Relaxed structures: amorphous SiO2/HfO2 with an oxide layer of 50% Ac and 50% Pm

Each slab has the added oxide between SiO2 below and HfO2 above. Learned potentials melted, quenched and relaxed it. DFT then relaxed only its middle, for up to 12 steps.

A slab (Ac4Hf24O108Pm4Si24), relaxed in r2SCAN:
164
Lattice="10.5 0 0 0 10.5 0 0 0 31" pbc="T T F"
O 4.485 0.013 5.408
O 4.401 7.62 5.471
O 4.502 2.638 5.954
O 2.312 8.982 6.048
Si 3.951 9.093 6.007
O 3.802 5.15 6.15
Si 5.057 1.201 6.405
O 6.688 1.162 6.57
O 2.048 3.235 6.782
Si 3.596 3.694 6.798
Si 4.222 6.594 6.751
O 0.42 6.954 7.185
Si 1.615 8.083 7.257
O 10.227 4.294 7.408
O 8.996 0.065 7.457
O 5.656 6.439 7.494
O 4.698 9.013 7.471
O 8.428 6.353 7.683
O 2.917 7.122 7.666
Si 7.608 0.792 7.886
O 4.47 0.941 7.922
Si 0.862 3.185 7.883
Si 9.959 5.845 7.924
O 0.477 1.61 8.065
O 0.916 9.347 8.058
Si 10.395 0.1 8.319
O 4.059 3.789 8.346
Si 6.963 6.134 8.386
Si 5.059 10.08 8.618
O 6.933 4.547 8.676
O 8.03 2.126 8.757
O 6.671 10.283 8.785
O 1.39 3.783 9.309
Si 7.171 3.223 9.544
O 10.056 5.707 9.526
Si 4.329 3.289 9.841
O 6.777 6.979 9.788
O 5.75 2.525 9.877
O 4.183 9.762 9.895
O 10.222 10.207 9.908
Si 0.958 5.167 10.225
O 1.707 6.606 10.354
O 3.292 2.27 10.552
O 4.484 4.572 10.835
O 7.872 3.528 10.955
Pm 0.956 8.586 11.188
Si 6.745 7.403 11.344
Si 4.457 9.559 11.453
O 9.903 1.964 11.638
O 5.943 8.883 11.609
O 0.707 4.555 11.675
O 1.769 0.722 12.008
Si 3.167 1.548 11.972
O 8.143 7.726 12.027
O 3.256 8.686 12.017
O 4.416 0.514 12.198
Si 8.551 2.687 12.151
O 5.768 6.396 12.23
Si 4.671 5.18 12.301
Si 0.289 1.072 12.651
O 7.636 1.503 12.88
O 10.161 10.13 13.015
O 3.347 5.652 13.052
O 3.143 2.581 13.224
Pm 7.908 9.654 13.183
O 8.772 3.739 13.357
O 5.229 4.098 13.481
O 1.098 7.646 13.491
Ac 0.566 4.664 13.855
O 0.478 1.977 14.008
Ac 3.876 7.72 14.177
Si 3.957 3.424 14.34
O 6.006 9.033 14.477
Ac 7.253 2.782 14.976
Si 0.903 7.759 15.07
O 2.849 4.066 15.335
O 4.835 2.551 15.388
O 9.873 7.652 15.54
O 1.63 6.397 15.645
O 8.088 9.738 15.633
O 1.73 9.018 15.76
O 8.682 4.582 15.933
Si 6.389 9.456 16.01
O 4.53 6.246 16.085
Ac 0.553 1.052 16.175
O 6.12 0.49 16.515
O 2.907 0.761 16.582
O 4.721 8.887 16.62
Hf 2.857 5.412 16.919
O 0.513 3.627 17.017
Si 9.388 3.764 17.064
Hf 8.941 8.418 17.052
Hf 4.644 1.645 17.209
O 8.803 2.218 17.172
O 6.885 8.256 17.184
Hf 2.994 9.421 17.439
Hf 5.199 7.133 17.836
O 2.897 7.384 17.773
O 10.169 9.789 17.765
O 6.173 2.723 18.134
O 4.56 5.202 18.292
O 9.141 7.029 18.481
O 9.137 4.186 18.647
O 3.538 2.721 18.663
O 1.811 5.268 18.745
O 4.327 0.233 18.754
O 1.037 1.606 18.81
Hf 0.682 3.75 19.25
O 1.964 9.693 19.187
Hf 7.847 2.313 19.33
O 8.24 0.232 19.489
O 6.501 6.605 19.507
Hf 10.34 0.067 19.618
Hf 5.07 3.791 19.618
O 4.452 8.086 19.563
Hf 8.4 5.861 19.845
Hf 2.847 1.142 19.937
Pm 1.964 7.411 19.878
O 7.118 4.15 20.183
Pm 6.043 10.002 20.342
O 9.641 2.178 20.467
O 10.344 5.185 20.633
O 6.408 1.753 20.677
O 10.456 8.854 20.752
O 1.622 3.152 20.917
O 4.027 5.114 20.913
Hf 5.12 6.859 21.084
O 4.119 2.569 21.162
O 1.258 0.588 21.344
O 3.841 0.091 21.492
O 8.822 6.913 21.633
O 6.382 8.26 21.77
O 3.264 7.512 21.91
Hf 0.198 2.141 22.221
Hf 2.966 3.923 22.297
Hf 5.564 1.98 22.589
Hf 10.257 5.628 22.626
O 6.098 5.899 22.657
Hf 10.191 9.061 22.707
O 6.352 0.041 22.757
O 1.807 5.412 22.902
Hf 2.711 0.321 23.137
O 9.901 3.745 23.183
Hf 7.573 7.364 23.218
O 9.859 0.577 23.28
O 1.958 2.249 23.309
O 4.593 3.873 23.411
O 1.425 9.376 23.441
O 7.38 2.452 23.475
O 0.339 7.287 23.689
Hf 2.43 7.444 23.692
O 8.515 9.043 23.836
O 8.636 5.786 23.925
O 4.427 1.063 23.961
Hf 8.149 0.701 24.395
Hf 5.234 5.586 24.434
O 3.547 9.177 24.393
Hf 5.467 9.628 24.374
O 6.032 7.656 24.545
Hf 8.273 3.828 24.61
O 3.48 6.317 24.936
O 6.619 4.587 25.408
O 8.871 2.173 25.514
O 6.707 0.009 25.565

A slab (Ac4Hf24O108Pm4Si24), relaxed in r2SCAN:
164
Lattice="10.5 0 0 0 10.5 0 0 0 30" pbc="T T F"
O 0.985 2.749 5.395
O 1.237 5.369 5.522
O 4.037 5.784 5.593
O 2.299 7.861 5.747
O 2.121 0.061 5.769
O 10.129 0.573 5.77
O 9.185 4.072 5.978
Si 1.067 1.28 6.104
Si 0.334 4.105 6.092
O 6.572 4.59 6.081
Si 2.515 6.272 6.07
O 6.233 7.219 6.141
O 8.583 8.67 6.074
O 7.373 2.01 6.157
Si 5.492 5.781 6.407
Si 7.741 3.559 6.609
Si 1.964 9.177 6.644
O 6.373 9.893 6.614
Si 9.562 9.841 6.682
Si 7.108 8.425 6.773
Si 7.122 0.737 7.172
O 0.416 9.106 7.194
O 8.574 0.166 7.699
O 1.441 1.63 7.673
O 0.587 4.054 7.693
O 2.531 6.176 7.687
O 5.068 5.57 7.967
O 2.905 9.26 7.97
O 3.155 3.699 8.238
O 7.752 3.458 8.264
O 7.347 8.009 8.333
O 6.284 1.317 8.429
Si 1.657 3.068 8.409
Si 3.575 5.255 8.522
O 4.862 7.919 9.226
Si 6.763 2.676 9.261
Si 3.47 8.764 9.379
O 5.356 3.4 9.698
Si 6.428 8.058 9.67
O 1.258 2.812 9.935
O 3.393 5.547 10.105
O 2.361 7.919 10.154
O 6.522 9.556 10.328
O 3.885 10.057 10.262
O 7.626 2.717 10.672
O 6.87 6.966 10.777
Si 2.297 6.484 10.91
O 0.843 5.904 11.013
Si 5.272 10.28 11.038
Si 4.809 2.873 11.129
O 5.385 1.368 11.201
Si 1.638 2.551 11.47
O 3.277 2.993 11.547
O 1.458 0.971 11.855
Si 7.354 3.479 12.083
O 7.975 4.982 12.198
O 5.71 3.644 12.282
Si 7.445 6.63 12.28
O 2.847 6.692 12.482
O 0.891 3.386 12.56
O 5.254 9.754 12.58
O 8.799 7.379 12.674
O 2.412 9.219 12.806
Pm 10.431 5.397 12.985
Si 1.966 0.228 13.201
O 8.012 2.63 13.31
O 3.417 1.056 13.475
O 6.404 6.776 13.479
Si 2.162 7.777 13.518
Si 4.796 0.251 13.764
O 0.618 7.501 13.821
O 5.885 1.399 14.128
Ac 3.577 3.691 14.363
Si 7.529 1.54 14.456
O 8.078 0.047 14.61
O 1.197 0.168 14.593
O 1.629 4.861 14.661
Pm 9.156 8.35 14.769
O 2.843 7.71 14.989
O 4.56 9.873 15.071
O 9.298 5.965 15.236
Pm 5.111 7.438 15.23
O 5.052 5.226 15.47
O 7.516 2.312 15.89
Ac 7.342 4.784 15.973
O 4.014 2.428 16.43
Pm 2.363 9.715 16.406
Ac 0.907 5.934 16.483
O 7.261 8.047 16.511
Ac 6.025 0.224 16.815
O 0.42 8.383 16.812
O 4.267 8.501 17.145
Hf 3.706 2.518 18.323
O 1.993 3.999 18.274
O 6.626 4.52 18.279
O 4.084 0.432 18.377
O 1.847 1.448 18.439
O 9.33 4.085 18.437
O 9.3 6.711 18.44
Hf 7.497 7.857 18.52
O 9.243 1.575 18.633
O 5.873 1.992 18.684
O 2.219 6.707 18.654
O 5.659 6.92 18.706
O 2.142 9.183 18.656
Hf 0.342 8.181 18.946
Hf 0.424 2.849 18.973
Hf 3.883 8.018 19.005
O 9.012 9.203 18.963
O 6.444 9.551 19.006
Hf 7.638 2.909 19.062
O 4.132 4.213 19.67
Hf 2.371 5.263 20.04
Hf 5.813 5.387 20.017
Hf 2.31 0.175 20.061
Hf 5.471 0.422 20.101
Hf 9.279 5.473 20.105
Hf 9.332 0.272 20.16
O 0.535 4.284 20.39
O 0.513 9.62 20.391
O 0.366 6.834 20.549
O 7.559 6.778 20.457
O 4.002 9.446 20.46
O 7.477 1.315 20.568
O 0.458 1.593 20.599
O 3.816 1.63 20.587
O 7.582 4.16 20.576
O 3.971 6.595 20.601
O 2.21 0.352 22.233
O 5.719 0.356 22.23
O 9.22 0.355 22.226
O 2.208 5.604 22.234
O 5.717 5.609 22.23
O 9.215 5.609 22.237
O 2.213 2.877 22.432
O 5.715 2.88 22.423
O 9.214 2.883 22.424
O 2.223 8.13 22.429
O 5.722 8.133 22.421
O 9.225 8.13 22.429
Hf 0.461 1.762 22.715
Hf 3.965 1.765 22.718
Hf 7.467 1.765 22.712
Hf 0.472 7.013 22.723
Hf 3.972 7.016 22.716
Hf 7.471 7.016 22.717
Hf 2.213 4.348 23.818
Hf 5.717 4.35 23.812
Hf 9.214 4.349 23.817
Hf 2.223 9.598 23.818
Hf 5.724 9.598 23.813
Hf 9.225 9.601 23.813
O 0.466 0.387 24.187
O 3.968 0.389 24.186
O 7.476 0.389 24.181
O 0.46 3.196 24.244
O 3.968 3.2 24.243
O 7.463 3.199 24.24
O 0.466 5.638 24.195
O 3.964 5.64 24.184
O 7.463 5.641 24.19
O 0.476 8.445 24.25
O 3.978 8.448 24.244
O 7.471 8.449 24.242

A slab (Ac4Hf24O108Pm4Si24), relaxed in r2SCAN:
164
Lattice="10.5 0 0 0 10.5 0 0 0 30" pbc="T T F"
O 5.09 1.649 5.373
O 2.459 2.173 5.389
O 3.092 10.142 5.356
O 7.808 2.2 5.638
O 2.63 7.328 5.663
Si 3.602 1.123 5.859
O 6.095 4.151 5.9
O 10.441 2.784 5.953
O 2.141 4.635 6.046
O 9.418 0.23 6.117
Si 6.279 2.517 6.09
O 0.182 6.115 6.109
Si 3.26 8.761 6.206
Si 1.507 3.139 6.285
Si 9.194 1.832 6.415
Si 1.749 6.162 6.439
O 4.846 8.746 6.43
O 8.343 5.433 6.546
O 9.32 8.074 6.673
O 6.265 6.781 6.845
Si 6.777 5.261 6.89
Si 9.443 6.507 7.045
O 7.219 9.412 6.968
Si 8.832 9.543 7.069
Si 6.088 8.315 7.336
O 3.617 1.126 7.489
O 6.202 2.205 7.689
O 2.619 8.9 7.684
O 1.699 2.822 7.88
O 8.988 1.961 8.04
O 1.749 6.509 8.046
O 6.53 4.688 8.39
Si 3.077 2.262 8.517
O 4.138 3.494 8.617
O 9.324 9.931 8.568
O 9.465 6.393 8.676
Si 5.746 3.326 8.767
Si 2.61 7.685 8.758
O 5.972 8.357 8.968
O 3.969 6.852 9.072
Si 9.368 0.934 9.239
O 1.252 7.922 9.772
Si 0.084 6.67 9.935
O 0.288 1.067 9.993
O 2.867 1.692 9.985
Si 4.888 7.849 10.033
O 6.162 2.816 10.267
O 8.272 1.139 10.399
O 0.905 5.384 10.413
O 3.712 8.962 10.395
Si 1.574 1.365 10.965
O 9.483 7.161 11.047
Si 7.161 1.947 11.302
O 5.487 7.171 11.284
Ac 2.804 4.508 11.426
O 1.878 10.435 11.689
O 1.492 2.592 11.936
Si 3.048 9.292 11.898
Pm 7.039 5.842 12.134
O 6.555 0.804 12.218
O 7.887 3.139 12.195
O 2.102 8.027 12.315
Ac 9.628 9.033 12.317
O 5.062 5.006 12.919
O 4.171 9.61 12.959
O 7.53 7.786 13.281
O 2.189 5.618 13.41
Si 1.696 7.132 13.616
Si 8.16 3.331 13.842
O 0.124 7.406 13.851
Pm 6.172 9.883 13.899
O 8.12 4.951 14.02
O 9.629 2.76 14.328
O 8.689 9.731 14.577
O 7.059 2.525 14.669
Pm 4.167 5.658 14.831
O 2.591 7.651 14.871
Ac 8.712 6.931 15.349
Si 9.964 2.452 15.904
O 5.56 0.438 15.98
O 2.798 4.284 16.13
Si 9.274 10.02 16.061
O 5.61 7.841 16.163
O 0.241 9.307 16.159
O 0.964 2.219 16.27
O 9.088 1.113 16.387
O 5.625 4.672 16.453
O 0.833 6.16 16.748
Hf 1.75 8.055 16.685
Pm 6.795 2.468 16.826
O 9.106 3.584 16.774
O 8.345 9.217 17.134
Si 2.189 5.328 17.204
O 3.3 6.534 17.264
O 3.202 9.345 17.279
Hf 5.23 9.61 17.373
O 7.878 6.133 17.537
Hf 5.842 6.303 17.547
Ac 2.879 2.233 17.613
O 6.615 0.595 18.515
Hf 8.917 4.616 18.503
O 1.955 4.437 18.572
O 1.249 8.15 18.718
O 6.221 8.269 18.658
O 1.491 0.773 18.918
O 7.141 3.922 18.852
O 4.232 0.238 19.038
Hf 8.004 9.524 19.15
O 5.054 5.891 19.358
Hf 2.594 9.551 19.371
O 10.012 3.126 19.635
O 4.661 2.779 19.671
O 10.049 5.767 19.694
O 9.101 0.476 19.768
O 8.969 8.139 20.081
Hf 5.679 1.056 20.303
O 3.813 8.359 20.341
Hf 0.268 1.188 20.402
Hf 5.867 4.253 20.404
Hf 0.96 4.388 20.385
Hf 0.287 7.621 20.441
Hf 5.6 7.66 20.517
O 6.608 9.607 20.848
O 1.254 9.608 20.931
O 6.847 2.529 21.025
O 1.693 2.61 20.996
O 1.668 6.166 21.017
O 6.815 6.039 21.054
O 0.348 0.843 22.6
O 5.597 0.838 22.612
O 0.343 4.339 22.601
O 5.593 4.333 22.614
O 0.345 7.84 22.602
O 5.594 7.829 22.614
O 2.877 0.838 22.796
O 8.126 0.836 22.806
O 2.873 4.342 22.798
O 8.12 4.333 22.814
O 2.875 7.84 22.798
O 8.123 7.835 22.809
Hf 1.759 2.589 23.08
Hf 7.009 2.583 23.101
Hf 1.758 6.09 23.082
Hf 7.008 6.084 23.1
Hf 1.76 9.59 23.082
Hf 7.012 9.585 23.096
Hf 4.343 0.836 24.193
Hf 9.601 0.837 24.191
Hf 4.342 4.337 24.195
Hf 9.6 4.334 24.193
Hf 4.342 7.836 24.195
Hf 9.599 7.836 24.192
O 0.396 2.589 24.558
O 3.196 2.589 24.609
O 5.638 2.583 24.573
O 8.453 2.583 24.626
O 0.395 6.087 24.559
O 3.196 6.09 24.614
O 5.639 6.082 24.573
O 8.454 6.087 24.622
O 0.394 9.592 24.557
O 3.195 9.588 24.617
O 5.638 9.586 24.563
O 8.452 9.588 24.622

A slab (Ac4Hf24O108Pm4Si24), relaxed in r2SCAN:
164
Lattice="10.5 0 0 0 10.5 0 0 0 30" pbc="T T F"
O 4.387 8.602 5.424
O 2.157 7.042 5.564
O 7.006 9.18 5.59
O 1.742 9.541 5.643
O 4.971 0.527 5.835
O 9.665 8.575 5.852
Si 2.89 8.423 6
Si 5.517 9.542 6.141
O 10.315 5.756 6.244
O 5.868 2.868 6.279
O 2.182 4.626 6.304
O 7.888 6.806 6.348
O 10.125 0.453 6.372
O 8.047 4.34 6.449
Si 8.16 8.385 6.423
Si 1.388 6 6.542
Si 0.329 9.527 6.462
O 3.144 2.26 6.587
Si 4.702 1.822 6.746
O 0.4 2.81 6.763
Si 8.85 5.644 6.913
Si 1.938 3.24 7.067
Si 7.188 3.207 7.171
Si 9.874 1.693 7.344
O 8.286 2.009 7.326
O 3.113 8.473 7.617
O 5.635 9.435 7.754
O 8.072 8.752 8.017
O 0.643 9.047 8
O 1.496 6.551 8.073
O 4.987 1.571 8.338
O 8.966 5.626 8.536
Si 1.843 8.073 8.541
O 6.578 3.609 8.64
O 1.97 3.516 8.652
O 10.328 1.296 8.829
Si 6.776 9.222 8.881
Si 5.526 2.652 9.46
O 6.319 7.891 9.692
O 7.071 10.405 9.899
Si 2.551 2.893 10.033
Si 9.21 6.119 10.046
O 2.054 1.33 10.139
O 4.138 3.22 10.083
O 1.929 8.167 10.13
Si 0.459 0.991 10.275
O 9.804 7.597 10.319
O 6.423 2.194 10.725
O 0.177 9.974 10.692
O 10.253 5.117 10.803
O 7.748 5.968 10.839
Si 0.545 8.451 10.947
Si 6.46 7.116 11.096
Si 6.642 0.663 11.29
O 1.797 3.515 11.29
O 5.03 6.36 11.367
O 10.196 1.764 11.501
O 2.313 5.895 11.742
Si 1.078 4.84 11.848
O 5.345 0.159 12.024
O 7.947 0.687 12.254
O 6.951 8.018 12.285
Si 3.765 6.31 12.422
O 0.712 8.143 12.515
Pm 8.447 4.324 12.601
Si 9.43 1.073 12.793
O 3.37 7.874 12.897
O 0.276 4.636 13.204
O 10.051 10.389 13.637
O 4.134 5.515 13.728
Si 1.898 8.092 13.698
O 9.292 2.403 13.791
Pm 4.626 9.745 13.902
Ac 8.543 8.174 14.073
O 6.983 3.362 14.165
O 8.329 5.752 14.155
O 2.212 9.482 14.458
O 1.496 6.879 14.644
Si 8.04 2.433 14.928
O 6.405 8.827 14.874
O 7.867 0.892 15.21
O 5.033 0.417 15.805
Ac 10.483 4.888 15.848
Pm 3.415 5.792 15.883
Ac 0.477 0.18 16.026
Pm 6.772 5.13 15.978
O 4.801 4.125 16.116
O 8.473 3.222 16.28
Hf 6.81 10.14 16.345
O 1.012 2.508 16.371
O 8.664 9.154 16.392
O 8.652 6.441 16.715
O 5.129 6.924 16.706
O 1.556 6.237 17.26
Ac 4.68 2.209 17.456
O 2.565 0.79 17.93
O 6.98 1.107 17.948
Hf 8.531 7.871 18.085
O 6.596 9.081 18.134
O 9.981 1.195 18.194
O 2.824 3.704 18.217
O 6.765 3.877 18.193
O 10.458 9.055 18.187
O 10.123 3.833 18.326
Hf 1.276 2.369 18.424
O 3.159 8.548 18.445
Hf 8.381 2.546 18.533
Hf 5.092 7.697 18.564
Hf 1.317 7.575 18.715
O 6.981 6.693 19.01
O 9.859 6.747 19.159
O 4.576 5.994 19.442
O 4.8 0.793 19.637
Hf 3.037 10.261 19.718
Hf 6.452 4.942 19.834
Hf 6.639 10.418 19.821
Hf 10.101 10.359 19.843
Hf 3.12 4.703 19.899
Hf 10.291 5.004 19.938
O 1.629 6.097 20.043
O 1.331 0.966 20.056
O 8.32 1.176 20.112
O 8.401 9.052 20.125
O 8.367 3.974 20.247
O 1.319 3.59 20.327
O 4.878 3.667 20.349
O 5.031 8.866 20.315
O 1.344 8.939 20.357
O 3.126 4.858 21.976
O 6.628 4.855 21.976
O 10.125 4.858 21.975
O 3.132 10.104 21.971
O 6.627 10.107 21.974
O 10.133 10.109 21.971
O 3.129 2.33 22.162
O 6.624 2.329 22.167
O 10.126 2.332 22.169
O 3.126 7.579 22.172
O 6.631 7.577 22.164
O 10.123 7.581 22.17
Hf 1.377 3.447 22.455
Hf 4.875 3.449 22.457
Hf 8.375 3.447 22.457
Hf 1.376 8.695 22.454
Hf 4.879 8.695 22.456
Hf 8.376 8.697 22.455
Hf 3.129 0.859 23.553
Hf 6.625 0.862 23.558
Hf 10.128 0.86 23.555
Hf 3.123 6.109 23.562
Hf 6.627 6.111 23.559
Hf 10.122 6.11 23.56
O 1.374 4.814 23.931
O 4.873 4.817 23.932
O 8.374 4.817 23.93
O 1.381 10.064 23.926
O 4.88 10.067 23.928
O 8.38 10.07 23.923
O 1.38 2.006 23.978
O 4.874 2.01 23.985
O 8.374 2.01 23.984
O 1.37 7.256 23.984
O 4.879 7.258 23.983
O 8.372 7.262 23.99

A slab (Ac4Hf24O108Pm4Si24), relaxed in r2SCAN:
164
Lattice="10.5 0 0 0 10.5 0 0 0 30" pbc="T T F"
O 2.104 0.169 5.535
O 1.002 2.716 5.473
O 2.278 7.878 5.494
O 9.487 4.816 5.59
O 1.642 5.239 5.601
O 3.65 2.209 5.738
O 10.461 9.365 5.797
Si 0.465 4.179 6.015
Si 2.14 1.703 6.087
Si 1.547 9.244 6.076
O 7.857 9.764 6.143
O 6.905 5.936 6.238
O 4.192 6.049 6.18
Si 2.596 6.413 6.199
O 9.032 7.354 6.181
O 5.622 3.816 6.337
O 6.033 1.217 6.509
Si 8.516 5.862 6.451
Si 9.152 8.893 6.609
Si 4.952 2.414 6.685
Si 5.515 5.344 6.852
Si 6.982 0.121 7.212
O 0.287 3.91 7.605
O 2.01 1.713 7.723
O 1.738 9.137 7.68
O 2.138 6.531 7.754
O 8.753 5.523 8.015
O 6.092 9.52 8.042
O 8.085 0.843 8.195
O 4.447 2.524 8.236
O 9.304 9.105 8.244
O 5.449 5.414 8.488
O 3.814 0.083 8.603
Si 2.284 7.912 8.577
Si 9.769 4.477 8.705
Si 3.244 1.565 8.766
O 3.886 8.082 8.825
Si 4.805 9.402 9.013
Si 8.982 10.364 9.168
O 8.755 3.516 9.546
O 3.205 4.648 9.72
O 0.342 5.185 9.77
O 1.256 7.913 9.832
Si 4.871 4.921 9.897
O 10.298 0.406 9.983
O 2.823 1.855 10.255
O 5.944 3.678 10.251
O 7.964 9.861 10.322
Si 1.835 5.042 10.492
O 5.195 9.367 10.621
Si 7.516 3.432 10.659
O 7.568 1.875 11.141
O 4.961 5.959 11.063
O 1.453 3.772 11.45
O 1.95 6.326 11.513
Si 1.098 7.748 11.454
Si 0.243 0.207 11.574
Si 7.825 0.358 11.573
Si 2.362 2.412 11.698
O 1.106 9.346 11.825
O 7.874 4.44 11.857
O 1.181 1.374 12.148
Si 5.465 9.142 12.255
O 9.283 0.26 12.356
O 10.461 7.312 12.594
O 6.665 10.355 12.564
O 3.573 2.701 12.66
Pm 10.019 4.686 12.776
O 6.04 7.796 12.925
Ac 5.654 5.192 13.124
O 4.245 9.576 13.224
O 9.591 2.839 13.882
O 1.267 4.504 14.213
O 3.777 6.291 14.161
Si 10.273 7.643 14.271
Ac 4.252 1.215 14.54
O 9.165 6.393 14.465
O 6.324 2.674 14.718
O 9.825 9.128 14.697
Ac 7.995 0.867 14.865
O 1.796 1.23 15.03
O 1.119 7.328 15.109
Hf 0.609 2.742 15.178
Pm 4.979 8.167 15.172
Hf 2.475 5.683 15.429
O 6.64 6.134 15.366
O 6.018 10.159 15.581
Si 8.212 6.068 15.818
O 3.863 4.25 16.133
Pm 0.86 9.96 16.308
O 9.909 1.476 16.352
O 8.482 4.558 16.353
O 3.192 9.814 16.466
Pm 6.162 3.878 16.635
O 1.333 3.906 16.7
O 3.517 6.986 16.787
O 8.629 7.178 16.901
O 4.406 1.833 17.033
Hf 3.016 3.281 17.711
Hf 4.14 0.024 17.968
O 1.473 2.006 18.339
Ac 9.649 3.296 18.307
O 5.767 5.636 18.326
O 0.195 8.742 18.335
O 7.038 2.718 18.385
O 0.391 5.644 18.446
O 5.205 8.818 18.393
Hf 4.207 6.874 18.621
Hf 9.451 7.043 18.712
O 3.126 4.934 18.939
O 2.66 10.243 19.29
O 8.541 5.208 19.381
O 3.899 2.141 19.46
O 7.436 0.323 19.578
O 2.624 7.369 19.804
O 7.844 7.637 19.773
Hf 6.105 1.945 19.96
Hf 1.52 5.544 20.029
Hf 1.278 8.939 20.007
Hf 6.542 9.154 20.013
Hf 6.757 5.619 20.061
Hf 2 1.637 20.17
O 0.792 3.612 20.426
O 5.392 7.178 20.524
O 5.167 0.158 20.585
O 0.493 0.268 20.582
O 5.799 3.845 20.606
O 0.161 7.204 20.561
O 1.47 1.991 22.197
O 6.718 1.987 22.185
O 1.474 5.489 22.203
O 6.721 5.494 22.187
O 1.471 8.984 22.196
O 6.719 8.986 22.191
O 4.191 1.98 22.385
O 9.446 1.99 22.386
O 4.196 5.483 22.394
O 9.447 5.486 22.391
O 4.194 8.98 22.391
O 9.445 8.988 22.385
Hf 0.062 0.237 22.676
Hf 5.308 0.232 22.674
Hf 0.064 3.738 22.685
Hf 5.307 3.732 22.669
Hf 0.065 7.237 22.682
Hf 5.313 7.233 22.679
Hf 2.726 1.979 23.782
Hf 7.974 1.987 23.77
Hf 2.729 5.48 23.787
Hf 7.974 5.486 23.773
Hf 2.726 8.979 23.782
Hf 7.977 8.987 23.773
O 1.435 0.236 24.148
O 6.683 0.243 24.143
O 6.682 3.739 24.136
O 3.877 0.229 24.207
O 9.124 0.237 24.199
O 1.435 3.731 24.16
O 3.878 3.726 24.204
O 9.122 3.735 24.206
O 1.434 7.239 24.159
O 3.878 7.228 24.209
O 6.684 7.238 24.152
O 9.124 7.239 24.2

A slab (Ac4Hf24O108Pm4Si24), relaxed in r2SCAN:
164
Lattice="10.5 0 0 0 10.5 0 0 0 30" pbc="T T F"
O 3.56 4.599 5.466
O 1.228 3.155 5.669
O 6.222 5.467 5.72
O 5.62 2.829 5.793
O 1.014 5.761 5.819
O 0.452 0.403 6.064
Si 5.069 4.354 6.113
Si 2.032 4.522 6.118
O 8.871 6.285 6.134
O 6.392 0.08 6.177
O 6.923 8.059 6.242
O 0.21 8.219 6.324
Si 7.275 6.494 6.475
Si 0.953 1.858 6.63
Si 10.4 6.647 6.62
Si 6.131 1.59 6.745
Si 10.399 9.663 6.997
Si 7.186 9.444 7.056
O 2.431 1.623 7.24
O 8.786 9.761 7.167
O 7.603 1.926 7.304
O 10.278 2.245 7.684
O 4.848 4.446 7.72
O 2.263 4.556 7.73
O 5.017 1.381 7.898
O 8.531 4.134 8.059
O 7.056 6.276 8.067
Si 8.781 2.547 8.191
O 0.083 6.417 8.231
Si 3.51 1.493 8.432
O 0.661 9.747 8.442
O 6.623 9.384 8.591
Si 3.548 4.322 8.689
Si 7.683 5.137 8.998
O 3.064 0.186 9.241
O 3.448 2.837 9.336
O 8.789 2.136 9.748
Si 1.527 10.191 9.73
Si 10.36 6.198 9.8
O 3.794 5.329 9.899
O 8.882 5.606 9.959
Si 6.799 9.961 10.126
O 6.674 4.665 10.16
O 1.015 5.204 10.316
O 8.438 10.134 10.324
O 0.442 0.685 10.443
O 5.948 0.73 10.547
Si 9.346 0.924 10.683
O 1.925 9.012 10.776
O 10.132 7.304 11.032
O 6.418 8.708 11.113
Si 4.063 5.598 11.449
O 4.434 7.118 11.606
Si 1.242 4.622 11.835
Si 6.946 4.724 11.776
O 1.135 3.088 11.994
O 5.342 4.835 12.203
Si 5.343 8.295 12.244
O 9.103 1.271 12.263
O 7.528 3.332 12.253
O 2.733 5.224 12.302
Si 2.435 9.355 12.296
Pm 4.559 1.252 12.39
O 7.962 5.923 12.393
Si 9.527 6.551 12.351
O 4.101 9.385 12.39
O 2.236 0.391 12.626
O 0.048 5.346 12.747
Si 7.987 2.095 13.206
O 1.731 8.289 13.308
O 6.702 1.141 13.519
O 6.018 8.095 13.649
O 3.559 2.591 13.726
O 9.627 7.515 13.686
Ac 0.96 1.883 14.082
Si 0.504 8.318 14.408
O 8.817 2.422 14.538
Ac 7.855 9.588 14.626
Ac 4.314 4.574 14.731
O 10.423 9.792 14.652
O 6.669 4.263 14.877
Pm 8.222 5.645 15.188
O 0.91 7.613 15.797
O 1.975 3.798 15.891
O 7.283 7.547 15.945
O 1.944 0.897 16.107
O 4.839 2.697 16.347
O 7.778 0.164 16.645
Pm 7.21 2.55 16.611
O 4.745 5.86 16.81
Hf 3.027 2.381 16.892
O 8.665 4.519 16.998
Hf 5.675 7.617 17.059
O 4.286 9.097 17.094
Pm 1.422 9.575 17.276
Ac 1.054 5.366 17.654
O 9.095 1.725 18.366
O 3.212 1.13 18.497
O 2.838 3.696 18.547
O 6.465 3.872 18.528
O 9.544 6.668 18.478
O 6.45 8.994 18.469
O 6.241 1.094 18.656
O 3.047 6.393 18.66
O 6.385 6.443 18.671
O 10.027 9.405 18.666
Hf 8.159 10.433 18.684
Hf 4.638 10.164 18.843
Hf 4.67 5.101 18.89
Hf 8.279 5.045 18.973
O 2.528 9.224 19.169
O 10.216 4.178 19.269
Hf 3.02 2.321 20.15
Hf 9.735 2.449 20.129
Hf 9.768 7.828 20.057
Hf 6.383 2.488 20.16
Hf 2.982 7.636 20.203
Hf 6.493 7.801 20.232
O 4.644 3.63 20.329
O 8.107 9 20.331
O 4.743 8.857 20.363
O 1.117 1.646 20.548
O 8.052 3.669 20.468
O 8.089 1.117 20.622
O 4.7 6.322 20.623
O 8.163 6.439 20.636
O 1.08 6.92 20.563
O 4.591 1.09 20.658
O 2.869 2.374 22.306
O 6.371 2.378 22.303
O 9.863 2.381 22.307
O 2.884 7.624 22.299
O 6.378 7.627 22.299
O 9.87 7.628 22.306
O 2.877 5.096 22.499
O 6.377 5.099 22.501
O 9.877 5.102 22.509
O 2.873 10.348 22.495
O 6.377 10.352 22.494
O 9.875 10.351 22.497
Hf 1.124 0.964 22.788
Hf 4.625 0.966 22.784
Hf 8.125 0.97 22.786
Hf 1.129 6.212 22.789
Hf 4.628 6.215 22.785
Hf 8.125 6.218 22.791
Hf 2.875 3.628 23.891
Hf 6.373 3.628 23.891
Hf 9.872 3.629 23.896
Hf 2.879 8.877 23.884
Hf 6.378 8.88 23.883
Hf 9.876 8.881 23.889
O 1.119 2.332 24.262
O 4.624 2.335 24.258
O 8.118 2.336 24.264
O 1.129 4.774 24.321
O 4.623 4.778 24.317
O 8.123 4.779 24.321
O 1.134 7.583 24.256
O 4.632 7.585 24.257
O 8.122 7.587 24.263
O 1.127 10.024 24.314
O 4.626 10.027 24.309
O 8.128 10.03 24.311
